Relaxed structures from a DFT study of O at the coincidence interface of Ru(0001) with bcc Ta(110)

They can include metastable forms and reference structures, such as a clean host or a free molecule. Learned potentials proposed many of the starting structures, and made any amorphous part.

A periodic cell (ORu83Ta40), relaxed in r2SCAN with the first 22 atoms held:
124
Lattice="-4.0563 7.0257 0 -6.7605 -7.0257 0 -0.5443 -0.341 24.4468" pbc="T T T"
Ta -5.84 -5.061 20.402
Ta -8.843 -3.606 20.443
Ta -6.482 -2.196 20.449
Ta -9.472 -0.865 20.43
Ta -4.063 -0.865 20.43
Ta -7.08 0.648 20.432
Ta -1.671 0.648 20.432
Ta -4.488 1.965 20.402
Ta -7.491 3.42 20.443
Ta -5.131 4.83 20.449
Ru -6.695 -4.581 22.696
Ru -5.197 -2.349 22.712
Ru -7.977 -2.241 22.729
Ru -2.569 -2.241 22.729
Ru -9.255 0.135 22.736
Ru -3.846 0.135 22.736
Ru -7.994 2.344 22.735
Ru -2.585 2.344 22.735
Ru -5.344 2.445 22.696
Ru -3.846 4.677 22.712
Ru -6.494 -0.021 22.759
Ru -1.085 -0.021 22.759
Ru -6.047 -5.85 0.43
Ru -7.43 -3.509 0.425
Ru -4.719 -3.532 0.417
Ru -8.765 -1.164 0.419
Ru -6.045 -1.196 0.429
Ru -3.357 -1.163 0.425
Ru -7.379 1.155 0.448
Ru -4.695 1.176 0.432
Ru -1.971 1.155 0.448
Ru -6.079 3.516 0.425
Ru -3.365 3.496 0.415
Ru -4.692 5.829 0.426
Ru -6.066 -4.3 2.538
Ru -7.412 -1.965 2.533
Ru -4.7 -1.973 2.531
Ru -2.001 -1.964 2.528
Ru -8.757 0.378 2.534
Ru -6.049 0.369 2.538
Ru -3.348 0.379 2.535
Ru -0.639 0.37 2.538
Ru -7.414 2.717 2.534
Ru -4.712 2.729 2.534
Ru -2.004 2.717 2.534
Ru -3.347 5.055 2.54
Ru -6.063 -5.876 4.687
Ru -7.414 -3.536 4.699
Ru -4.712 -3.536 4.689
Ru -8.767 -1.194 4.675
Ru -6.06 -1.193 4.676
Ru -3.359 -1.193 4.677
Ru -7.416 1.149 4.679
Ru -2.006 1.149 4.678
Ru -4.712 1.152 4.671
Ru -6.066 3.488 4.691
Ru -3.36 3.492 4.681
Ru -4.708 5.835 4.676
Ru -6.066 -4.333 6.839
Ru -7.413 -1.981 6.826
Ru -4.709 -1.98 6.818
Ru -1.99 -1.984 6.817
Ru -8.775 0.347 6.832
Ru -6.081 0.366 6.815
Ru -3.365 0.36 6.816
Ru -0.662 0.369 6.819
Ru -7.422 2.7 6.834
Ru -4.711 2.705 6.82
Ru -2.014 2.716 6.83
Ru -3.358 5.048 6.827
Ru -4.721 -3.531 8.924
Ru -8.766 -1.247 8.932
Ru -6.057 -1.194 8.926
Ru -3.328 -1.213 8.884
Ru -4.734 1.123 8.912
Ru -2.049 1.144 8.907
Ru -6.059 3.459 8.934
Ru -3.379 3.528 8.93
Ru -4.684 5.836 8.943
Ru -6.092 -5.924 8.958
Ru -7.412 -3.539 8.953
Ru -7.469 1.127 8.952
Ru -4.6 -1.915 11.044
Ru -3.412 0.307 11.038
Ru -6.133 0.418 11.049
Ru -2.052 2.763 11.024
Ru -5.927 4.978 11.038
Ru -6.017 -4.418 11.087
Ru -8.848 0.204 11.114
Ru -0.816 0.541 11.109
Ru -4.673 2.644 11.064
Ru -7.469 2.704 11.062
Ru -7.137 -2.082 11.156
O -9.677 -1.357 12.283
Ta -3.669 4.05 13.183
Ta -7.396 -4.242 13.329
Ta -2.566 -1.42 13.342
Ta -2.985 1.348 13.348
Ta -6.059 2.75 13.334
Ta -4.996 -2.895 13.369
Ta -7.962 -1.407 13.438
Ta -10.818 -0.072 13.402
Ta -5.387 -0.099 13.37
Ta -8.401 1.415 13.388
Ta -5.909 -4.956 15.733
Ta -8.889 -3.564 15.662
Ta -3.994 -0.759 15.716
Ta -6.952 0.635 15.747
Ta -1.561 0.639 15.743
Ta -4.546 2.068 15.689
Ta -7.505 3.45 15.719
Ta -5.073 4.852 15.677
Ta -6.437 -2.171 15.76
Ta -9.412 -0.739 15.762
Ta -7.384 -4.298 18.045
Ta -6.019 2.729 18.04
Ta -4.967 -2.877 18.072
Ta -7.929 -1.501 18.077
Ta -2.518 -1.5 18.056
Ta -10.929 -0.071 18.07
Ta -5.511 -0.071 18.066
Ta -8.468 1.335 18.078
Ta -3.066 1.332 18.058
Ta -3.619 4.146 18.051

A slab (ORu84Ta40), relaxed in r2SCAN with the first 22 atoms held:
125
Lattice="-4.0563 7.0257 0 -6.7605 -7.0257 0 0 0 34.99" pbc="T T F"
Ta -5.84 -5.061 13.443
Ta -4.488 1.965 13.443
Ta -6.482 -2.196 13.49
Ta -9.472 -0.865 13.47
Ta -4.063 -0.865 13.47
Ta -7.08 0.648 13.472
Ta -1.671 0.648 13.472
Ta -7.491 3.42 13.483
Ta -2.083 3.42 13.483
Ta -5.131 4.83 13.49
Ru -6.695 -4.581 15.737
Ru -5.344 2.445 15.737
Ru -5.197 -2.349 15.753
Ru -7.977 -2.241 15.77
Ru -2.569 -2.241 15.77
Ru -6.494 -0.021 15.8
Ru -1.085 -0.021 15.8
Ru -9.255 0.135 15.776
Ru -3.846 0.135 15.776
Ru -7.994 2.344 15.776
Ru -2.585 2.344 15.776
Ru -3.846 4.677 15.753
O -5.419 4.132 5.374
Ta -2.505 -1.587 6.428
Ta -6.118 2.493 6.411
Ta -3.671 4.104 6.438
Ta -7.466 -4.283 6.505
Ta -4.992 -2.986 6.524
Ta -7.946 -1.514 6.48
Ta -5.463 -0.239 6.473
Ta -0.112 -0.025 6.538
Ta -8.559 1.24 6.477
Ta -3.1 1.285 6.512
Ta -6.998 0.581 8.734
Ta -4.577 1.986 8.746
Ta -7.528 3.383 8.733
Ta -5.935 -5.019 8.769
Ta -6.463 -2.216 8.777
Ta -9.443 -0.811 8.758
Ta -4.024 -0.829 8.764
Ta -1.606 0.595 8.769
Ta -2.142 3.409 8.771
Ta -5.11 4.802 8.769
Ta -7.392 -4.32 11.101
Ta -4.975 -2.909 11.107
Ta -7.946 -1.52 11.111
Ta -2.536 -1.522 11.112
Ta -5.529 -0.106 11.103
Ta -0.12 -0.092 11.115
Ta -8.487 1.304 11.11
Ta -3.085 1.304 11.107
Ta -6.038 2.696 11.079
Ta -3.63 4.126 11.107
Ru -6.587 -6.182 17.916
Ru -5.257 -3.865 17.904
Ru -7.969 -3.841 17.913
Ru -9.303 -1.495 17.91
Ru -6.585 -1.531 17.915
Ru -3.895 -1.495 17.911
Ru -7.917 0.821 17.933
Ru -5.235 0.844 17.916
Ru -2.509 0.821 17.934
Ru -6.617 3.184 17.913
Ru -3.905 3.16 17.904
Ru -5.234 5.495 17.916
Ru -6.601 -4.624 20.021
Ru -7.949 -2.289 20.017
Ru -5.237 -2.296 20.016
Ru -2.541 -2.289 20.018
Ru -6.585 0.045 20.026
Ru -1.177 0.045 20.026
Ru -9.294 0.054 20.022
Ru -3.886 0.053 20.022
Ru -7.949 2.393 20.02
Ru -5.249 2.402 20.021
Ru -2.541 2.393 20.02
Ru -3.885 4.731 20.016
Ru -6.592 -6.192 22.157
Ru -7.947 -3.852 22.162
Ru -5.243 -3.851 22.162
Ru -9.299 -1.508 22.159
Ru -6.592 -1.511 22.157
Ru -3.89 -1.509 22.159
Ru -7.945 0.832 22.158
Ru -5.24 0.834 22.157
Ru -2.536 0.831 22.158
Ru -6.594 3.173 22.162
Ru -3.891 3.175 22.162
Ru -5.24 5.515 22.156
Ru -6.594 -4.631 24.306
Ru -7.945 -2.289 24.304
Ru -5.241 -2.289 24.304
Ru -2.537 -2.289 24.304
Ru -9.297 0.052 24.305
Ru -6.593 0.052 24.305
Ru -3.888 0.052 24.305
Ru -1.185 0.052 24.305
Ru -7.946 2.395 24.305
Ru -5.242 2.395 24.306
Ru -2.537 2.395 24.305
Ru -3.889 4.737 24.304
Ru -6.594 -6.192 26.438
Ru -7.946 -3.851 26.44
Ru -5.241 -3.851 26.438
Ru -9.298 -1.508 26.44
Ru -6.593 -1.509 26.44
Ru -3.889 -1.508 26.44
Ru -7.946 0.833 26.44
Ru -5.242 0.834 26.438
Ru -2.538 0.833 26.44
Ru -6.594 3.175 26.44
Ru -3.889 3.175 26.438
Ru -5.241 5.516 26.44
Ru -6.594 -4.631 28.483
Ru -7.946 -2.289 28.484
Ru -5.242 -2.289 28.483
Ru -2.538 -2.289 28.484
Ru -9.3 0.052 28.484
Ru -6.595 0.051 28.483
Ru -3.892 0.052 28.483
Ru -1.186 0.051 28.483
Ru -7.946 2.394 28.483
Ru -5.242 2.395 28.483
Ru -2.538 2.394 28.483
Ru -3.89 4.737 28.483

A slab (ORu84Ta40), relaxed in r2SCAN with the first 22 atoms held:
125
Lattice="-4.0563 7.0257 0 -6.7605 -7.0257 0 0 0 34.99" pbc="T T F"
Ta -5.84 -5.061 13.443
Ta -4.488 1.965 13.443
Ta -6.482 -2.196 13.49
Ta -9.472 -0.865 13.47
Ta -4.063 -0.865 13.47
Ta -7.08 0.648 13.472
Ta -1.671 0.648 13.472
Ta -7.491 3.42 13.483
Ta -2.083 3.42 13.483
Ta -5.131 4.83 13.49
Ru -6.695 -4.581 15.737
Ru -5.344 2.445 15.737
Ru -5.197 -2.349 15.753
Ru -7.977 -2.241 15.77
Ru -2.569 -2.241 15.77
Ru -6.494 -0.021 15.8
Ru -1.085 -0.021 15.8
Ru -9.255 0.135 15.776
Ru -3.846 0.135 15.776
Ru -7.994 2.344 15.776
Ru -2.585 2.344 15.776
Ru -3.846 4.677 15.753
Ta -7.412 -4.319 6.499
Ta -4.973 -2.914 6.499
Ta -7.948 -1.505 6.504
Ta -2.54 -1.505 6.504
Ta -5.511 -0.103 6.498
Ta -0.103 -0.103 6.498
Ta -8.49 1.304 6.502
Ta -3.081 1.304 6.501
Ta -6.059 2.707 6.499
Ta -3.621 4.112 6.499
Ta -5.918 -5.018 8.765
Ta -3.484 -3.614 8.759
Ta -6.462 -2.211 8.764
Ta -9.44 -0.806 8.764
Ta -4.032 -0.806 8.764
Ta -7.001 0.598 8.765
Ta -1.593 0.597 8.765
Ta -4.566 2.008 8.765
Ta -2.132 3.412 8.759
Ta -5.11 4.815 8.764
Ta -7.392 -4.325 11.09
Ta -4.983 -2.901 11.107
Ta -7.943 -1.518 11.108
Ta -2.534 -1.518 11.108
Ta -5.527 -0.097 11.108
Ta -0.119 -0.097 11.108
Ta -8.488 1.305 11.11
Ta -3.079 1.305 11.11
Ta -6.04 2.701 11.089
Ta -3.631 4.125 11.107
Ru -6.587 -6.183 17.916
Ru -5.257 -3.867 17.903
Ru -7.97 -3.843 17.914
Ru -9.304 -1.497 17.912
Ru -6.585 -1.531 17.916
Ru -3.895 -1.496 17.913
Ru -7.916 0.821 17.932
Ru -5.235 0.844 17.916
Ru -2.508 0.821 17.934
Ru -6.617 3.183 17.914
Ru -3.906 3.16 17.896
Ru -5.233 5.494 17.915
Ru -6.602 -4.627 20.021
Ru -7.949 -2.29 20.015
Ru -5.237 -2.297 20.016
Ru -2.541 -2.29 20.014
Ru -6.586 0.045 20.027
Ru -1.176 0.044 20.03
Ru -9.295 0.051 20.022
Ru -3.885 0.052 20.019
Ru -7.948 2.391 20.02
Ru -5.25 2.4 20.026
Ru -2.541 2.391 20.024
Ru -3.885 4.73 20.022
Ru -3.89 3.173 22.148
Ru -6.592 -6.194 22.159
Ru -7.945 -3.856 22.167
Ru -5.243 -3.856 22.161
Ru -9.299 -1.508 22.165
Ru -6.593 -1.512 22.156
Ru -3.891 -1.511 22.157
Ru -7.945 0.831 22.158
Ru -5.242 0.831 22.16
Ru -2.533 0.831 22.161
Ru -6.596 3.17 22.166
Ru -5.239 5.515 22.16
Ru -6.596 -4.632 24.313
Ru -7.946 -2.291 24.291
Ru -5.241 -2.291 24.297
Ru -2.537 -2.291 24.287
Ru -9.295 0.047 24.311
Ru -3.888 0.049 24.286
Ru -1.189 0.048 24.315
Ru -6.591 0.052 24.307
Ru -7.944 2.393 24.311
Ru -5.241 2.392 24.307
Ru -2.537 2.392 24.306
Ru -3.888 4.736 24.304
Ru -6.595 -6.195 26.43
Ru -5.239 -3.855 26.435
Ru -6.586 -1.507 26.432
Ru -3.899 -1.515 26.43
Ru -7.945 0.833 26.439
Ru -5.244 0.838 26.449
Ru -3.89 3.175 26.389
Ru -7.954 -3.86 26.456
Ru -9.309 -1.514 26.46
Ru -2.535 0.84 26.453
Ru -6.586 3.168 26.45
Ru -5.227 5.512 26.452
Ru -6.629 -4.641 28.485
Ru -7.895 -2.266 28.472
Ru -5.248 -2.302 28.484
Ru -2.59 -2.264 28.47
Ru -9.316 0.035 28.485
Ru -3.897 -0.015 28.47
Ru -6.584 0.065 28.489
Ru -1.179 0.054 28.494
Ru -7.906 2.41 28.49
Ru -5.325 2.35 28.547
Ru -2.452 2.352 28.548
Ru -3.882 4.829 28.552
O -3.892 3.169 29.643
